Relaxed structures from a DFT study of SiBrCl adsorbed on Si/Ti-terminated C54-TiSi2(131) (axes a < b < c)

They can include metastable forms and reference structures, such as a clean host or a free molecule. Learned potentials proposed many of the starting structures, and made any amorphous part.

A slab (BrClSi49Ti24), relaxed in rev-vdW-DF2 with the first 36 atoms held:
75
Lattice="11.2998 0 0 -0.3276 9.7828 0 0 0 22.5" pbc="T T F"
Ti 2.534 0.134 6.02
Si -0.004 1.211 6
Si 8.731 2.317 6.04
Ti 6.192 3.394 6.02
Si 3.653 4.472 6
Si 1.088 5.578 6.04
Ti 9.849 6.655 6.02
Si 7.311 7.733 6
Si 4.746 8.839 6.04
Si 6.667 0.95 6.576
Si 4.103 2.057 6.615
Ti 1.564 3.134 6.596
Si 10.325 4.211 6.576
Si 7.76 5.317 6.615
Ti 5.221 6.395 6.596
Si 2.682 7.472 6.576
Si 0.117 8.578 6.615
Ti 8.879 9.656 6.596
Si 4.083 0.167 8.302
Si 1.518 1.274 8.342
Ti 10.279 2.351 8.322
Si 7.74 3.428 8.302
Si 5.175 4.535 8.342
Ti 2.636 5.612 8.322
Si 0.098 6.689 8.302
Si 8.832 7.796 8.342
Ti 6.294 8.873 8.322
Si 8.189 1.013 8.918
Ti 5.651 2.09 8.898
Si 3.112 3.168 8.878
Si 0.547 4.274 8.918
Ti 9.308 5.351 8.898
Si 6.769 6.428 8.878
Si 4.204 7.535 8.918
Ti 1.666 8.612 8.898
Si 10.427 9.69 8.878
Si 5.643 0.212 10.597
Si 0.488 2.397 10.591
Si 4.17 5.653 10.633
Si 7.843 8.891 10.6
Ti 3.045 1.338 10.71
Si 9.248 3.526 10.687
Ti 6.701 4.59 10.672
Si 1.605 6.797 10.707
Ti 10.36 7.856 10.685
Ti 9.718 1.04 11.196
Si 7.231 2.141 11.173
Ti 2.086 4.303 11.238
Si 10.878 5.416 11.173
Ti 5.748 7.554 11.221
Si 3.245 8.679 11.198
Si 0.94 0.009 11.287
Si 4.627 3.251 11.29
Si 8.263 6.517 11.28
Ti 7.166 0.238 12.841
Si 4.787 1.174 12.8
Si 1.789 2.432 12.904
Ti 10.754 3.557 12.886
Si 8.31 4.532 12.905
Ti 3.138 6.859 12.913
Si 5.659 5.72 13.019
Si 0.688 7.864 12.958
Si 9.301 8.981 12.967
Ti 2.583 0.094 13.543
Si 11.139 1.072 13.536
Si 8.729 2.086 13.498
Si 3.566 4.471 13.48
Si 1.031 5.43 13.491
Ti 9.855 6.525 13.453
Si 7.283 7.553 13.507
Ti 6.205 3.203 13.557
Si 4.837 8.586 13.586
Si 3.714 2.394 14.531
Cl 5.533 2.842 15.911
Br 2.787 0.707 16.126

A slab (BrClSi49Ti24), relaxed in rev-vdW-DF2 with the first 36 atoms held:
75
Lattice="11.2998 0 0 -0.3276 9.7828 0 0 0 22.5" pbc="T T F"
Ti 2.534 0.134 6.02
Si -0.004 1.211 6
Si 8.731 2.317 6.04
Ti 6.192 3.394 6.02
Si 3.653 4.472 6
Si 1.088 5.578 6.04
Ti 9.849 6.655 6.02
Si 7.311 7.733 6
Si 4.746 8.839 6.04
Si 6.667 0.95 6.576
Si 4.103 2.057 6.615
Ti 1.564 3.134 6.596
Si 10.325 4.211 6.576
Si 7.76 5.317 6.615
Ti 5.221 6.395 6.596
Si 2.682 7.472 6.576
Si 0.117 8.578 6.615
Ti 8.879 9.656 6.596
Si 4.083 0.167 8.302
Si 1.518 1.274 8.342
Ti 10.279 2.351 8.322
Si 7.74 3.428 8.302
Si 5.175 4.535 8.342
Ti 2.636 5.612 8.322
Si 0.098 6.689 8.302
Si 8.832 7.796 8.342
Ti 6.294 8.873 8.322
Si 8.189 1.013 8.918
Ti 5.651 2.09 8.898
Si 3.112 3.168 8.878
Si 0.547 4.274 8.918
Ti 9.308 5.351 8.898
Si 6.769 6.428 8.878
Si 4.204 7.535 8.918
Ti 1.666 8.612 8.898
Si 10.427 9.69 8.878
Si 0.513 2.393 10.64
Si 4.187 5.628 10.599
Si 1.66 6.729 10.591
Si 7.804 8.92 10.578
Si 5.587 0.264 10.689
Ti 3.047 1.327 10.671
Si 9.249 3.54 10.706
Ti 6.703 4.594 10.684
Ti 10.361 7.856 10.698
Ti 9.727 1.048 11.226
Si 7.221 2.155 11.169
Ti 2.09 4.293 11.229
Si 10.886 5.424 11.199
Ti 5.744 7.557 11.19
Si 3.249 8.658 11.181
Si 4.605 3.252 11.28
Si 8.258 6.53 11.283
Si 0.633 9.778 11.328
Ti 3.191 6.75 12.849
Si 0.83 7.664 12.799
Ti 7.099 0.29 12.879
Si 4.662 1.269 12.894
Ti 10.777 3.611 12.913
Si 9.113 8.956 12.889
Si 2 2.45 13.017
Si 8.332 4.604 12.964
Si 5.642 5.719 12.962
Si 11.172 1.251 13.523
Si 8.668 2.167 13.482
Ti 6.197 3.261 13.453
Si 3.626 4.28 13.514
Ti 9.895 6.616 13.516
Si 7.179 7.585 13.538
Si 4.764 8.585 13.492
Si 1.183 5.321 13.607
Ti 2.215 9.729 13.625
Si 10.999 8.898 14.431
Cl 10.387 7.587 16.031
Br 2.58 0.038 16.064
